Relaxed structures from a DFT study of the gas-phase protolysis Zn(C2H5)2 + CH3CH(CH3)OH → Zn(CH3CH(CH3)O)(C2H5) + C2H6

They can include metastable forms and fragments. Learned potentials proposed many of the starting structures.

The reactants' complex (7 C, 18 H, 1 O and 1 Zn atoms, singlet), relaxed in ωB97X-D3(BJ):
27
pbc="F F F"
Zn 0.339 -0.914 -1.343
C -1.589 -1.291 -1.497
H -1.745 -2.213 -2.084
H -1.99 -1.521 -0.492
C -2.398 -0.142 -2.122
H -2.268 0.805 -1.569
H -2.081 0.061 -3.159
H -3.483 -0.35 -2.155
C 2.31 -0.926 -1.423
H 2.649 0.029 -1.869
H 2.651 -1.707 -2.124
C 3.004 -1.13 -0.065
H 4.107 -1.103 -0.137
H 2.722 -0.357 0.673
H 2.738 -2.099 0.39
C -0.232 -0.13 2.112
H 0.76 0.113 2.529
H -0.939 -0.224 2.95
H -0.166 -1.106 1.607
C -0.691 0.951 1.14
H -1.662 0.664 0.71
C -0.804 2.326 1.784
H -1.121 3.074 1.043
H 0.166 2.641 2.207
H -1.539 2.311 2.603
O 0.185 1.006 -0.004
H 1.076 1.231 0.294
